Computed properties of In5As3SO2 (Pmm2)

In5As3SO2 was built from In5As3S3 (Pmm2; itself a constructed crystal) by replacing 66.7% of the S by O in an ordered pattern.

r2SCAN: meta-GGA DFT (our DFT code), gave the structure
PBEsol: plane-wave DFT (our DFT code), relaxed for itself
SevenNet-l3i5: machine-learned potential, relaxed for itself

Computing times, on virtual CPUs of a shared Intel Xeon server
Method | k-points | One run
r2SCAN (our DFT code) | 6×2×5 | 2.5 min on 2 CPUs
PBEsol (our DFT code) | 6×2×5 | 2.7 min on 1 CPU
HSE06 (VASP) | 4×1×3 | not given
SevenNet-l3i5 | n/a | 1.3 s on 1 CPU
One run is the wall time to compute the 11-atom cell from scratch, at fixed geometry with those k-points, plus any analysis of its bands, orbitals and charges, which differs between methods.

The formation energy's elemental references include the S8 molecule.

The crystal is orthorhombic (Pmm2). Its primitive cell in extended XYZ format, in Å:
11
Lattice="3.9669 0 0 0 12.5417 0 0 0 5.8096" pbc="T T T"
S 0 6.271 5.045
O 1.983 3.813 1.354
O 1.983 8.728 1.354
As 1.983 0 1.482
As 0 2.333 4.431
As 0 10.209 4.431
In 0 0 5.615
In 0 4.23 0.487
In 0 8.312 0.487
In 1.983 2.286 2.79
In 1.983 10.255 2.79

Formation energy (eV/atom): r2SCAN gives −0.661, PBEsol gives −0.482, SevenNet-l3i5 gives −0.513
Volume per atom (Å³): r2SCAN gives 26.28, PBEsol gives 26.04, SevenNet-l3i5 gives 27.32
Bulk modulus (GPa): SevenNet-l3i5 gives 35

It has no band gap in r2SCAN. The hybrid HSE12 in our DFT code has no result, as its electronic state failed the program's own checks.

At 0 K, r2SCAN finds a vibration that is very soft or unstable.